Relaxed structures from a DFT study of one Ar atom in amorphous SiOₓ with x = 1.75 (modelled as Si40O70)

They can include metastable forms, forms that only their symmetry keeps from distorting, and reference structures, such as a clean host or a free molecule. Many lattices were held, and may come from another functional. Learned potentials proposed many of the starting structures, and made any amorphous part.

A cell of the film with one added Ar (1 Ar, 70 O and 40 Si atoms), relaxed in r2SCAN+rVV10:
111
Lattice="11.6519 -0.2501 0.1872 -0.25 11.7529 0.1363 0.1864 0.1357 11.909" pbc="T T T"
O 5.403 3.055 0.202
O 11.442 2.79 0.552
Si 6.382 8.549 0.722
O 7.885 3.731 0.989
O 2.221 7.122 1.024
Si 11.23 4.278 1.188
O 7.89 8.46 1.314
Si 2.776 1.57 1.607
Si 9.049 4.509 1.831
O 1.285 0.969 1.934
O 8.716 6.081 2.024
O 5.389 8.264 1.98
O 2.931 3.047 2.272
O 0.322 4.706 2.431
Si 8.699 7.64 2.44
Si 2.19 7.872 2.477
O 10.17 8.293 2.499
O 1.086 9.072 2.518
O 4.182 10.466 2.464
Si 4.236 0.223 2.859
Si 4.228 8.905 2.918
O 5.673 0.962 3.094
Si 0.237 0.687 3.156
O 9.157 3.771 3.272
O 11.015 10.696 3.343
O 10.728 1.565 3.352
Si 11.281 9.095 3.354
O 1.726 6.733 3.541
Si 2.98 3.755 3.732
Si 1.2 5.196 3.694
O 8.186 1.414 3.796
O 4.395 4.55 3.847
O 7.992 7.775 3.891
Si 9.477 2.37 3.998
O 3.517 0.071 4.33
Si 6.648 1.465 4.277
O 6.71 5.537 4.539
O 4.585 8.797 4.502
O 1.007 0.803 4.589
O 6.296 2.961 4.776
O 11.251 8.464 4.842
O 2.954 2.585 4.873
Si 5.617 4.406 4.9
O 0.263 5.182 5.04
Si 7.199 6.993 5.073
Si 2.515 1.032 5.173
O 9.74 2.769 5.545
O 6.519 0.492 5.561
Si 5.346 8.194 5.809
O 2.495 5.501 6.239
O 8.225 6.739 6.315
O 5.014 4.642 6.397
Si 11.163 8.228 6.436
Si 0.9 5.682 6.453
O 4.379 7.192 6.639
O 0.473 7.226 6.721
O 5.663 9.364 6.891
O -0.038 9.918 6.884
Si 7.211 0.453 7.032
O 8.774 0.892 7.012
Si 3.918 5.689 6.978
Si 9.619 2.267 7.07
Si 9.044 7.788 7.277
O 8.249 9.229 7.331
Si 2.55 0.925 7.492
O 11.103 2.041 7.682
O 2.089 2.485 7.726
O 0.492 4.694 7.673
Si 6.88 9.993 7.76
O 6.403 1.503 7.995
O 8.816 3.291 8.04
Si 0.675 3.148 8.145
O 3.967 0.588 8.213
Si 0.024 10.618 8.335
O 1.208 11.701 8.322
O 3.695 5.455 8.549
Si 5.2 1.241 9.047
O 10.293 11.072 9.045
Si 8.931 6.909 9.422
O 0.286 9.418 9.393
O 6.645 9.829 9.374
O 9.373 5.358 9.491
Si 8.813 3.854 9.555
O 4.625 2.568 9.743
O 0.642 3.04 9.754
O 7.379 7.035 9.883
Si 3.585 5.909 10.088
O 5.82 0.278 10.206
O 7.366 3.81 10.285
O 2.221 6.742 10.354
O 4.805 6.918 10.407
O 9.775 3.015 10.526
O 9.894 7.669 10.472
Si 6.713 10.912 10.594
Si 9.82 11.321 10.595
O 8.214 11.561 10.629
Si 11.041 8.726 10.86
Si 11.166 2.373 11.017
O 3.594 4.577 11.026
O 10.901 0.79 11.098
Si 6.275 7.005 11.077
Si 4.224 3.092 11.218
Ar 2.913 10.391 11.313
O 10.278 10.023 11.46
Si 1.378 7.006 11.708
O 0.43 8.309 11.683
Si 6.892 4.108 11.822
O 3.22 2.022 11.929
O 0.421 5.726 11.89
O 6.482 5.659 11.959
O 6.388 10.171 11.988

A cell of the film with one added Ar (1 Ar, 70 O and 40 Si atoms), relaxed in r2SCAN+rVV10:
111
Lattice="11.6519 -0.2501 0.1872 -0.25 11.7529 0.1363 0.1864 0.1357 11.909" pbc="T T T"
O 5.346 3.038 0.201
O 11.404 2.759 0.538
Si 6.317 8.516 0.684
O 7.82 3.724 1.006
O 2.163 7.111 0.99
Si 11.179 4.249 1.169
O 7.829 8.397 1.254
Si 2.732 1.563 1.602
Ar 8.359 11.489 1.711
Si 9.005 4.49 1.832
O 1.241 0.971 1.946
O 8.708 6.067 2.028
O 5.334 8.254 1.954
O 2.897 3.046 2.251
O 0.275 4.682 2.408
Si 8.646 7.632 2.409
Si 2.131 7.86 2.442
O 4.128 10.459 2.437
O 10.095 8.336 2.464
O 1.022 9.054 2.486
Si 4.202 0.217 2.842
Si 4.167 8.895 2.885
O 5.65 0.939 3.082
Si 0.199 0.691 3.173
O 9.116 3.765 3.278
Si 11.226 9.089 3.337
O 10.679 1.559 3.375
O 10.994 10.693 3.374
O 1.673 6.72 3.508
Si 2.934 3.758 3.71
Si 1.147 5.184 3.669
O 4.334 4.581 3.82
O 8.141 1.437 3.883
O 7.922 7.783 3.852
Si 9.443 2.382 4.029
O 3.48 0.068 4.311
Si 6.585 1.468 4.289
O 6.662 5.535 4.5
O 4.511 8.776 4.472
O 0.975 0.822 4.599
O 6.207 2.965 4.751
O 11.186 8.415 4.807
O 2.936 2.589 4.852
Si 5.556 4.419 4.87
O 0.209 5.174 5.013
Si 7.14 6.993 5.036
Si 2.493 1.039 5.16
O 6.427 0.502 5.574
O 9.73 2.798 5.568
Si 5.281 8.185 5.779
O 2.441 5.501 6.208
O 8.17 6.738 6.274
O 4.965 4.658 6.37
Si 0.845 5.668 6.426
Si 11.109 8.208 6.406
O 4.321 7.197 6.635
O 0.414 7.208 6.703
O 5.61 9.371 6.837
O -0.074 9.902 6.829
Si 7.161 0.448 7.024
O 8.724 0.887 6.971
Si 3.859 5.689 6.957
Si 9.577 2.254 7.075
Si 8.986 7.778 7.247
O 8.194 9.219 7.296
Si 2.515 0.918 7.47
O 0.441 4.673 7.642
O 11.054 2.015 7.699
O 2.044 2.473 7.715
Si 6.823 9.981 7.723
O 6.374 1.49 8.011
Si 0.631 3.135 8.133
O 8.762 3.257 8.055
O 3.928 0.578 8.193
Si -0.013 10.6 8.281
O 1.171 11.682 8.278
O 3.626 5.423 8.521
Si 5.155 1.221 9.041
O 10.252 11.051 8.978
O 0.245 9.399 9.339
O 6.566 9.791 9.329
Si 8.871 6.896 9.39
O 9.315 5.346 9.461
Si 8.761 3.842 9.558
O 4.582 2.547 9.739
O 0.602 3.049 9.744
O 7.323 7.013 9.864
Si 3.521 5.874 10.061
O 5.751 0.237 10.192
O 7.318 3.792 10.294
O 2.157 6.705 10.326
O 4.745 6.88 10.369
O 9.849 7.657 10.427
O 9.732 3.032 10.544
Si 6.655 10.874 10.546
Si 9.768 11.305 10.522
O 8.157 11.525 10.53
Si 10.998 8.714 10.807
O 10.841 0.781 11.023
Si 11.122 2.363 10.996
O 3.534 4.55 11.008
Si 6.209 6.977 11.048
Si 4.172 3.07 11.211
O 10.232 10.015 11.395
O 0.386 8.303 11.636
Si 1.316 6.988 11.678
Si 6.836 4.092 11.827
O 3.167 1.998 11.919
O 6.421 5.643 11.948
O 0.349 5.715 11.875
O 6.341 10.136 11.943

A cell of the film (70 O and 40 Si atoms), relaxed in r2SCAN+rVV10:
110
Lattice="11.6519 -0.2501 0.1872 -0.25 11.7529 0.1363 0.1864 0.1357 11.909" pbc="T T T"
O 5.392 3.027 0.188
O 11.426 2.793 0.53
Si 6.364 8.531 0.723
O 7.874 3.712 0.969
O 2.219 7.114 1.022
Si 11.213 4.277 1.175
O 7.873 8.452 1.315
Si 2.756 1.559 1.597
Si 9.03 4.497 1.816
O 1.263 0.962 1.923
O 8.69 6.067 2.01
O 5.374 8.249 1.984
O 2.916 3.04 2.254
O 0.301 4.692 2.422
Si 8.684 7.624 2.434
O 4.152 10.45 2.447
Si 2.176 7.859 2.477
O 10.158 8.273 2.487
O 1.072 9.058 2.515
Si 4.21 0.206 2.849
Si 4.21 8.893 2.917
Si 0.213 0.674 3.141
O 5.649 0.94 3.088
O 10.702 1.549 3.335
O 9.134 3.756 3.255
Si 11.263 9.082 3.344
O 10.996 10.682 3.326
O 1.704 6.718 3.535
Si 2.961 3.744 3.716
Si 1.178 5.18 3.686
O 8.161 1.399 3.782
O 4.375 4.541 3.837
O 7.988 7.754 3.891
Si 9.452 2.356 3.981
O 3.488 0.049 4.317
Si 6.625 1.447 4.268
O 6.694 5.521 4.534
O 4.574 8.796 4.5
O 0.981 0.792 4.575
O 6.272 2.944 4.763
O 11.229 8.455 4.834
O 2.936 2.568 4.851
Si 5.597 4.391 4.89
O 0.244 5.168 5.034
Si 7.186 6.975 5.069
Si 2.49 1.018 5.157
O 9.715 2.757 5.528
O 6.502 0.477 5.555
Si 5.333 8.18 5.802
O 2.477 5.489 6.229
O 8.204 6.719 6.317
O 4.994 4.624 6.388
Si 0.883 5.674 6.444
Si 11.144 8.218 6.428
O 4.365 7.174 6.625
O 0.461 7.219 6.708
O 5.651 9.344 6.89
O -0.068 9.911 6.876
Si 7.197 0.434 7.024
O 8.758 0.88 7.001
Si 3.9 5.673 6.968
Si 9.598 2.257 7.054
Si 9.029 7.768 7.274
O 8.238 9.209 7.322
Si 2.526 0.924 7.473
O 11.084 2.038 7.662
O 2.072 2.486 7.707
O 0.473 4.69 7.667
Si 6.87 9.973 7.755
O 6.388 1.475 7.995
O 8.793 3.282 8.023
Si 0.656 3.141 8.13
O 3.94 0.576 8.192
Si -0.003 10.621 8.323
O 1.172 11.712 8.3
O 3.678 5.438 8.538
Si 5.175 1.214 9.036
O 10.264 11.066 9.038
Si 8.934 6.895 9.424
O 0.281 9.431 9.384
O 6.64 9.806 9.367
Si 8.793 3.841 9.538
O 9.366 5.341 9.481
O 4.608 2.544 9.732
O 0.621 3.02 9.739
O 7.39 7.027 9.904
Si 3.579 5.89 10.079
O 5.778 0.237 10.192
O 7.346 3.803 10.268
O 2.219 6.725 10.353
O 4.806 6.895 10.388
O 9.752 2.993 10.507
O 9.921 7.642 10.464
Si 6.689 10.889 10.587
Si 9.793 11.309 10.591
O 8.186 11.549 10.629
Si 11.044 8.724 10.851
Si 11.144 2.36 11.004
O 3.587 4.557 11.016
O 10.876 0.777 11.098
Si 6.266 6.986 11.08
Si 4.211 3.07 11.207
O 10.254 10.007 11.447
Si 1.376 7.007 11.704
O 0.453 8.328 11.669
Si 6.876 4.088 11.809
O 3.204 2.001 11.918
O 0.4 5.741 11.891
O 6.46 5.636 11.959
O 6.363 10.149 11.981

A cell of the film (70 O and 40 Si atoms), relaxed in r2SCAN+rVV10:
110
Lattice="11.7108 -0.0934 -0.024 -0.0935 11.9076 -0.0671 -0.0239 -0.0672 11.7924" pbc="T T T"
Si 10.565 4.687 -0.003
O 1.153 8.411 0.007
O 2.136 5.912 0.238
Si 7.891 5.985 0.165
O 11.224 6.174 0.157
O 0.192 1.28 0.404
O 4.131 4.177 0.413
O 9.009 4.836 0.422
Si 8.367 0.298 0.528
Si 5.74 3.974 0.518
O 6.448 5.422 0.601
O 10.615 10.036 0.713
O 6.855 11.478 0.832
Si 6.286 9.95 0.852
O 11.336 3.684 0.973
O 8.249 7.307 1
Si 0.33 2.43 1.523
O 4.813 9.9 1.541
O 1.921 2.643 1.746
O 8.946 0.974 1.888
O 5.986 3.216 1.937
Si 7.737 8.492 1.974
Si 10.494 9.84 2.324
O 2.664 8.658 2.589
O 9.048 9.181 2.637
O 11.241 1.872 2.842
O -0.012 8.98 2.814
Si 3.853 9.754 2.821
Si 2.823 3.055 3.043
Si 9.996 0.865 3.132
O 3.153 11.192 3.102
O 10.52 11.264 3.108
O 6.847 7.848 3.163
Si 5.099 3.58 3.266
O 2.11 4.43 3.516
Si 1.326 8.407 3.504
O 5.161 5.189 3.56
O 1.09 6.836 3.846
O 2.65 1.785 4.058
O 4.794 9.305 4.075
Si 3.308 0.355 4.387
O 9.214 1.264 4.504
Si 5.925 8.182 4.455
O 5.723 2.891 4.603
Si 1.886 5.617 4.568
O 4.879 0.474 4.762
Si 4.893 6.135 4.868
O 1.591 9.221 4.859
O 3.284 6.249 5.094
Si 5.856 1.545 5.513
O 2.342 11.695 5.548
O 6.929 8.781 5.596
Si 8.146 0.937 5.707
O 1.113 4.877 5.785
O 8.1 11.214 5.773
Si 1.986 10.209 6.045
O 5.493 5.396 6.167
Si 7.214 10.083 6.515
O 3.297 9.595 6.787
O 5.765 10.737 6.82
O 5.236 1.751 7.031
O 0.726 10.324 7.04
O 8.59 1.675 7.114
O 7.181 3.876 7.439
Si 0.944 4.507 7.353
Si 6.263 5.194 7.545
O 0.865 7.731 7.498
O 11.123 3.958 7.593
Si 4.461 10.282 7.66
O 1.799 3.23 7.919
O 7.172 6.5 7.856
O 7.945 9.726 7.902
Si 0.336 9.16 8.082
Si 8.219 2.859 8.209
O 10.463 9.055 8.237
O 3.895 11.654 8.302
Si 1.494 6.497 8.355
Si 4.759 1.17 8.476
O 3.119 6.647 8.477
O 9.622 5.811 8.571
Si 10.026 4.236 8.744
O 4.964 9.212 8.738
O 5.197 5.01 8.751
Si 8.353 6.754 8.948
Si 8.983 8.956 8.872
O 3.74 2.171 9.211
Si 2.18 2.549 9.348
O 1.137 9.451 9.439
O 6.027 0.974 9.475
Si 4.148 5.952 9.549
O 1.29 1.255 9.768
O 0.871 6.6 9.848
Si 7.084 2.043 10.117
O 10.626 4.058 10.259
O 4.921 7.157 10.323
Si 4.798 8.766 10.271
O 10.886 11.439 10.32
O 7.812 6.255 10.388
O 9.008 9.617 10.358
O 2.046 3.639 10.55
O 3.376 9.267 10.835
Si 0.639 0.333 10.936
Si 1.795 9.538 10.901
O 6.26 3.129 11.011
O 6.015 9.392 11.116
O 8.094 1.345 11.172
Si 3.028 4.778 11.193
Si 9.785 10.7 11.288
O 1.548 11.061 11.401
Si 0.905 6.776 11.453

A cell of the film with one added Ar (1 Ar, 70 O and 40 Si atoms), relaxed in r2SCAN+rVV10:
111
Lattice="11.7108 -0.0934 -0.024 -0.0935 11.9076 -0.0671 -0.0239 -0.0672 11.7924" pbc="T T T"
Si 10.565 4.687 -0.001
O 1.153 8.411 0.007
O 2.136 5.912 0.238
Si 7.89 5.985 0.166
O 11.224 6.174 0.159
O 0.192 1.28 0.404
O 4.131 4.176 0.413
O 9.009 4.837 0.423
Si 8.367 0.297 0.527
Si 5.741 3.973 0.517
O 6.447 5.422 0.599
O 10.615 10.036 0.713
O 6.855 11.478 0.833
Si 6.287 9.95 0.853
O 11.335 3.683 0.974
O 8.25 7.306 1.001
Si 0.33 2.429 1.523
O 4.813 9.901 1.541
O 1.922 2.642 1.746
O 8.949 0.973 1.887
O 5.987 3.215 1.936
Si 7.737 8.491 1.975
Si 10.495 9.84 2.325
O 2.665 8.658 2.589
O 9.048 9.181 2.638
O 11.242 1.871 2.842
O -0.011 8.98 2.814
Si 3.854 9.754 2.822
Si 2.823 3.055 3.043
Si 9.997 0.864 3.132
O 3.153 11.191 3.103
O 10.522 11.263 3.108
O 6.849 7.847 3.165
Si 5.099 3.58 3.265
O 2.109 4.429 3.515
Si 1.326 8.407 3.504
O 5.162 5.189 3.559
O 1.09 6.835 3.846
O 2.649 1.785 4.058
O 4.795 9.304 4.075
Ar 9.243 5.079 4.339
Si 3.308 0.355 4.387
O 9.214 1.264 4.502
Si 5.926 8.181 4.456
O 5.722 2.892 4.603
Si 1.886 5.616 4.568
O 4.879 0.475 4.763
Si 4.894 6.134 4.867
O 1.591 9.221 4.859
O 3.285 6.247 5.093
Si 5.855 1.545 5.513
O 2.341 11.695 5.548
O 6.928 8.782 5.597
Si 8.146 0.939 5.706
O 1.111 4.877 5.784
O 8.1 11.215 5.773
Si 1.986 10.209 6.045
O 5.491 5.395 6.168
Si 7.214 10.085 6.515
O 3.297 9.596 6.787
O 5.765 10.738 6.82
O 5.235 1.751 7.03
O 0.726 10.323 7.04
O 8.591 1.676 7.114
O 7.179 3.875 7.441
Si 0.943 4.507 7.353
Si 6.263 5.194 7.545
O 0.865 7.73 7.499
O 11.122 3.96 7.593
Si 4.461 10.283 7.66
O 1.799 3.23 7.919
O 7.172 6.5 7.855
O 7.945 9.727 7.902
Si 0.336 9.16 8.082
Si 8.22 2.859 8.208
O 10.463 9.054 8.236
O 3.895 11.655 8.303
Si 1.494 6.496 8.355
Si 4.759 1.171 8.476
O 3.119 6.647 8.478
O 9.621 5.811 8.57
Si 10.026 4.237 8.744
O 4.963 9.213 8.738
O 5.197 5.011 8.751
Si 8.352 6.754 8.947
Si 8.982 8.956 8.871
O 3.739 2.172 9.211
Si 2.18 2.549 9.348
O 1.137 9.45 9.439
O 6.028 0.975 9.474
Si 4.148 5.952 9.55
O 1.29 1.256 9.768
O 0.87 6.6 9.848
Si 7.085 2.043 10.116
O 10.625 4.06 10.26
O 4.921 7.158 10.324
Si 4.798 8.766 10.271
O 10.886 11.438 10.319
O 7.812 6.255 10.388
O 9.009 9.616 10.357
O 2.045 3.64 10.55
O 3.376 9.267 10.835
Si 0.639 0.332 10.936
Si 1.794 9.537 10.901
O 6.261 3.129 11.01
O 6.015 9.392 11.116
O 8.094 1.345 11.171
Si 3.028 4.778 11.193
Si 9.785 10.699 11.288
O 1.547 11.061 11.401
Si 0.904 6.776 11.453

A cell of the film with one added Ar (1 Ar, 70 O and 40 Si atoms), relaxed in r2SCAN+rVV10:
111
Lattice="11.7108 -0.0934 -0.024 -0.0935 11.9076 -0.0671 -0.0239 -0.0672 11.7924" pbc="T T T"
Si 10.568 4.677 -0.007
O 1.149 8.406 0
O 11.226 6.164 0.149
O 2.139 5.911 0.227
Si 7.893 5.981 0.166
O 0.19 1.273 0.404
O 4.132 4.175 0.405
O 9.011 4.829 0.41
Si 8.364 0.291 0.525
Si 5.74 3.969 0.513
O 6.45 5.415 0.601
O 10.608 10.028 0.713
Si 6.285 9.941 0.85
O 6.853 11.469 0.832
O 11.336 3.678 0.975
O 8.255 7.296 1.009
Si 0.328 2.423 1.523
O 4.811 9.894 1.537
O 1.92 2.633 1.746
O 8.943 0.97 1.885
O 5.983 3.208 1.93
Si 7.736 8.484 1.975
Si 10.49 9.834 2.324
O 2.66 8.657 2.583
O 9.044 9.175 2.641
O 11.238 1.865 2.841
O -0.015 8.973 2.812
Si 3.85 9.752 2.817
Si 2.822 3.05 3.04
Si 9.992 0.859 3.129
O 3.152 11.191 3.097
O 10.516 11.258 3.105
O 6.843 7.842 3.163
Si 5.098 3.575 3.26
O 2.109 4.425 3.51
Si 1.325 8.404 3.501
O 5.161 5.184 3.553
O 1.097 6.831 3.841
O 2.65 1.783 4.059
O 4.789 9.302 4.072
Si 3.308 0.352 4.384
O 9.209 1.26 4.5
Si 5.919 8.18 4.453
O 5.725 2.886 4.596
Si 1.886 5.61 4.565
O 4.879 0.47 4.759
Si 4.895 6.129 4.862
O 1.589 9.217 4.856
O 3.286 6.232 5.099
Ar 9.661 6.697 5.307
Si 5.855 1.542 5.509
O 2.341 11.691 5.544
O 6.92 8.78 5.594
Si 8.145 0.933 5.704
O 1.106 4.87 5.777
O 8.098 11.21 5.771
Si 1.985 10.205 6.041
O 5.511 5.393 6.155
Si 7.211 10.08 6.513
O 3.297 9.591 6.782
O 5.763 10.737 6.819
O 5.233 1.751 7.025
O 0.726 10.322 7.036
O 8.591 1.669 7.112
Si 0.936 4.504 7.346
O 7.188 3.872 7.434
Si 6.271 5.191 7.538
O 0.864 7.729 7.49
O 11.114 3.959 7.585
Si 4.458 10.281 7.656
O 1.788 3.225 7.916
O 7.179 6.496 7.855
O 7.943 9.719 7.898
Si 0.335 9.157 8.076
Si 8.22 2.852 8.206
O 10.462 9.053 8.231
Si 1.491 6.494 8.346
O 3.89 11.654 8.294
Si 4.754 1.169 8.469
O 3.117 6.641 8.466
O 9.623 5.802 8.592
Si 10.027 4.226 8.747
O 5.198 5.008 8.738
O 4.961 9.213 8.736
Si 8.983 8.952 8.867
Si 8.355 6.752 8.952
O 3.733 2.17 9.202
Si 2.174 2.545 9.343
O 1.137 9.447 9.433
O 6.021 0.972 9.468
Si 4.148 5.947 9.538
O 1.286 1.251 9.767
O 0.869 6.597 9.839
Si 7.08 2.037 10.112
O 10.634 4.038 10.258
O 4.917 7.152 10.314
Si 4.795 8.761 10.267
O 10.883 11.434 10.319
O 7.804 6.263 10.392
O 9.008 9.612 10.353
O 2.043 3.636 10.546
O 3.374 9.262 10.832
Si 0.636 0.327 10.935
Si 1.792 9.533 10.896
O 6.259 3.126 11.005
O 6.014 9.383 11.113
O 8.086 1.335 11.167
Si 3.029 4.774 11.183
Si 9.782 10.694 11.287
Si 0.904 6.771 11.444
O 1.545 11.056 11.398

A cell of the film with one added Ar (1 Ar, 70 O and 40 Si atoms), relaxed in r2SCAN+rVV10:
111
Lattice="11.7108 -0.0934 -0.024 -0.0935 11.9076 -0.0671 -0.0239 -0.0672 11.7924" pbc="T T T"
Si 10.56 4.677 -0.02
O 1.147 8.402 0.003
O 11.212 6.166 0.146
O 2.124 5.906 0.233
Si 7.893 5.991 0.158
Ar 4.151 0.862 0.362
O 0.196 1.283 0.41
O 4.134 4.195 0.409
O 8.997 4.821 0.376
Si 8.364 0.288 0.541
Si 5.743 3.99 0.508
O 6.447 5.439 0.593
O 10.61 10.034 0.715
Si 6.301 9.917 0.869
O 6.876 11.441 0.877
O 11.316 3.682 0.974
O 8.281 7.281 1.028
Si 0.323 2.436 1.526
O 4.828 9.857 1.556
O 1.909 2.67 1.747
O 8.951 0.981 1.89
O 5.995 3.234 1.927
Si 7.755 8.468 1.992
Si 10.499 9.839 2.328
O 2.673 8.637 2.6
O 9.059 9.172 2.652
O 11.244 1.873 2.848
O 0 8.984 2.811
Si 3.863 9.73 2.833
Si 2.827 3.06 3.037
Si 9.998 0.865 3.135
O 3.162 11.17 3.102
O 10.522 11.264 3.109
O 6.863 7.831 3.184
Si 5.103 3.588 3.255
O 2.124 4.432 3.526
Si 1.329 8.404 3.51
O 5.158 5.194 3.561
O 1.087 6.834 3.856
O 2.661 1.774 4.033
O 4.803 9.293 4.091
Si 3.32 0.347 4.374
O 9.217 1.266 4.506
Si 5.937 8.173 4.472
O 5.73 2.891 4.586
Si 1.891 5.619 4.575
O 4.892 0.471 4.742
Si 4.896 6.132 4.875
O 1.593 9.223 4.862
O 3.287 6.253 5.104
Si 5.86 1.546 5.497
O 2.354 11.697 5.542
O 6.938 8.778 5.611
Si 8.148 0.94 5.706
O 1.115 4.873 5.784
O 8.098 11.217 5.771
Si 1.993 10.214 6.044
O 5.498 5.383 6.168
Si 7.215 10.089 6.52
O 3.3 9.596 6.79
O 5.763 10.739 6.82
O 5.228 1.755 7.008
O 0.734 10.332 7.04
O 8.588 1.675 7.116
Si 0.931 4.509 7.351
O 7.175 3.872 7.456
Si 6.264 5.195 7.55
O 0.856 7.733 7.49
O 11.105 3.973 7.572
Si 4.46 10.289 7.662
O 7.178 6.5 7.85
O 1.768 3.225 7.925
O 7.946 9.744 7.91
Si 0.338 9.165 8.076
Si 8.221 2.855 8.215
O 10.465 9.071 8.231
Si 1.486 6.5 8.348
O 3.891 11.666 8.293
Si 4.754 1.183 8.455
O 3.11 6.654 8.469
O 9.618 5.811 8.595
Si 10.024 4.235 8.741
O 5.195 5.028 8.754
O 4.959 9.229 8.751
Si 8.352 6.766 8.946
Si 8.986 8.965 8.869
O 3.734 2.188 9.181
Si 2.173 2.547 9.346
O 1.143 9.444 9.433
O 6.023 0.992 9.452
Si 4.137 5.962 9.547
O 1.297 1.245 9.774
O 0.862 6.599 9.84
Si 7.079 2.045 10.118
O 10.646 4.041 10.246
O 4.897 7.168 10.33
Si 4.79 8.777 10.283
O 10.87 11.452 10.32
O 7.797 6.303 10.392
O 9.012 9.612 10.36
O 2.048 3.63 10.555
O 3.372 9.29 10.849
Si 0.628 0.332 10.94
Si 1.785 9.532 10.902
O 6.263 3.149 10.998
O 6.017 9.39 11.124
O 8.055 1.327 11.188
Si 3.023 4.779 11.188
Si 9.78 10.7 11.292
Si 0.895 6.769 11.446
O 1.51 11.045 11.41

A cell of the film with one added Ar (1 Ar, 70 O and 40 Si atoms), relaxed in r2SCAN+rVV10:
111
Lattice="11.7108 -0.0934 -0.024 -0.0935 11.9076 -0.0671 -0.0239 -0.0672 11.7924" pbc="T T T"
Si 10.568 4.691 0.001
O 1.162 8.415 0.011
O 2.139 5.915 0.244
Si 7.891 5.986 0.165
O 11.228 6.177 0.163
O 0.189 1.278 0.411
O 4.131 4.178 0.421
O 9.012 4.84 0.423
Si 8.361 0.295 0.509
Si 5.74 3.966 0.522
O 6.451 5.413 0.595
O 10.607 10.034 0.722
O 6.851 11.479 0.83
Si 6.293 9.948 0.858
O 11.341 3.687 0.974
O 8.246 7.304 1.006
Si 0.322 2.428 1.53
O 4.816 9.89 1.537
O 1.913 2.631 1.763
O 8.942 0.991 1.857
O 5.98 3.216 1.946
Si 7.739 8.488 1.983
Si 10.488 9.846 2.334
O 2.664 8.649 2.579
O 9.054 9.163 2.653
O 11.222 1.877 2.843
O -0.005 9.004 2.831
Si 3.851 9.747 2.812
Si 9.967 0.877 3.118
Si 2.815 3.042 3.059
O 3.149 11.187 3.082
O 10.487 11.274 3.109
O 6.839 7.844 3.165
Si 5.089 3.583 3.272
O 2.101 4.416 3.533
Si 1.33 8.401 3.501
O 5.147 5.194 3.561
O 1.082 6.828 3.832
O 2.646 1.766 4.071
O 4.787 9.308 4.073
Si 3.327 0.339 4.374
O 9.15 1.286 4.465
Si 5.919 8.186 4.456
O 5.715 2.906 4.614
Si 1.876 5.616 4.57
O 4.903 0.477 4.719
Si 4.882 6.141 4.869
O 1.622 9.191 4.864
O 3.273 6.254 5.094
Si 5.844 1.55 5.508
O 6.929 8.79 5.59
O 2.414 11.65 5.554
Si 8.124 0.95 5.697
O 1.105 4.884 5.793
O 8.098 11.227 5.766
Si 2.027 10.173 6.05
O 5.484 5.409 6.171
Ar 11.66 1.157 6.286
Si 7.218 10.092 6.509
O 3.323 9.548 6.806
O 5.767 10.74 6.82
O 5.199 1.74 7.016
O 0.762 10.311 7.035
O 8.576 1.688 7.102
O 7.175 3.886 7.433
Si 0.947 4.52 7.363
Si 6.259 5.204 7.545
O 0.868 7.729 7.502
O 11.128 3.976 7.607
Si 4.476 10.267 7.669
O 1.811 3.251 7.935
O 7.168 6.509 7.857
O 7.956 9.734 7.891
Si 0.345 9.161 8.081
Si 8.212 2.868 8.202
O 10.47 9.067 8.221
O 3.89 11.635 8.304
Si 1.501 6.503 8.363
Si 4.744 1.158 8.467
O 3.125 6.658 8.489
O 9.617 5.815 8.574
Si 10.023 4.242 8.749
O 4.997 9.208 8.749
O 5.198 5.016 8.756
Si 8.352 6.762 8.947
Si 8.991 8.961 8.861
O 3.731 2.154 9.215
Si 2.178 2.552 9.357
O 1.134 9.45 9.445
O 6.023 0.972 9.452
Si 4.15 5.953 9.559
O 1.277 1.263 9.769
O 0.873 6.604 9.854
Si 7.074 2.04 10.103
O 10.623 4.061 10.263
O 4.919 7.155 10.341
Si 4.808 8.763 10.28
O 10.887 11.435 10.324
O 7.813 6.266 10.39
O 9.02 9.609 10.351
O 2.049 3.636 10.566
O 3.383 9.276 10.827
Si 0.637 0.334 10.94
Si 1.801 9.542 10.902
O 6.251 3.111 11.018
O 8.091 1.328 11.14
O 6.028 9.382 11.124
Si 3.03 4.778 11.201
Si 9.785 10.694 11.288
O 1.551 11.066 11.401
Si 0.909 6.78 11.459
